Relaxed point defects in CaRu2B2 (I4/mmm)

Each is one defect in a periodic cell, named by the atoms that it adds and removes. Nearby atoms may have rearranged, and its site needn't be the most stable one. Unless it was free, the lattice is the bulk crystal's, which may come from another functional.

One interstitial C atom (B26CCa13Ru26), relaxed in PBEsol with the lattice free:
66
Lattice="-0.1172 -0.1199 -9.7082 9.8086 1.9156 -4.7126 2.0293 -9.8049 4.7573" pbc="T T T"
Ca 9.624 1.761 -14.331
C 7.991 0.136 -12.77
Ru 9.747 -0.075 -11.85
B 9.706 -2.077 -11.36
Ca 7.787 -4.005 -9.65
Ca 3.832 -0.084 -9.643
Ca 7.773 -0.08 -9.551
B 5.843 -5.992 -7.893
B 1.88 -1.994 -7.853
B 5.852 -2.006 -7.908
B 9.824 -5.961 -7.787
B 9.776 -1.984 -7.775
Ru 3.857 -5.993 -7.282
Ru 7.826 -5.978 -7.256
Ru 1.877 -3.991 -7.287
Ru 5.829 -4.009 -7.292
Ru 3.863 -2.029 -7.265
Ru 5.85 -7.96 -7.24
Ru 9.793 -3.98 -7.167
Ru 7.798 -2.014 -7.206
Ru 5.847 -0.062 -7.203
Ru 1.898 -0.034 -7.19
Ru 9.819 -7.914 -7.09
Ru 9.734 -0.055 -7.028
B 3.858 -4.01 -6.67
B 3.843 -7.966 -6.644
B 7.814 -7.955 -6.609
B 7.791 -3.989 -6.635
B 3.887 -0.062 -6.599
B 7.7 -0.159 -6.039
Ca 1.926 -5.939 -4.858
Ca 5.713 -2.145 -4.865
Ca 5.878 -5.96 -4.846
Ca 1.893 -1.977 -4.783
Ca 9.871 -2.047 -4.753
Ca 9.826 -5.949 -4.731
B 7.522 -0.331 -4.288
B 3.934 -7.865 -3.069
B 7.902 -7.894 -3.042
B 3.948 -3.896 -3.013
B 7.908 -3.906 -3.039
B 3.932 0.041 -3.024
B 11.777 -7.904 -2.916
Ru 7.901 -1.871 -2.557
Ru 5.98 0.046 -2.56
Ru 1.971 -7.866 -2.412
Ru 5.907 -7.877 -2.432
Ru 3.942 -5.881 -2.43
Ru 7.872 -5.899 -2.418
Ru 1.96 -3.913 -2.429
Ru 5.935 -3.903 -2.398
Ru 3.938 -1.921 -2.375
Ru 1.94 0.007 -2.371
Ru 9.822 -7.93 -2.27
Ru 9.826 -3.922 -2.279
B 5.945 -1.906 -1.864
B 1.958 -5.887 -1.805
B 5.91 -5.905 -1.791
B 1.917 -1.96 -1.75
B 1.991 -9.814 -1.685
B 9.806 -5.948 -1.686
Ca 3.943 -7.836 -0.003
Ca 7.839 -7.789 -0.004
Ca 3.96 -3.9 0.011
B 1.993 -5.858 1.807
Ru 1.98 -7.835 2.429
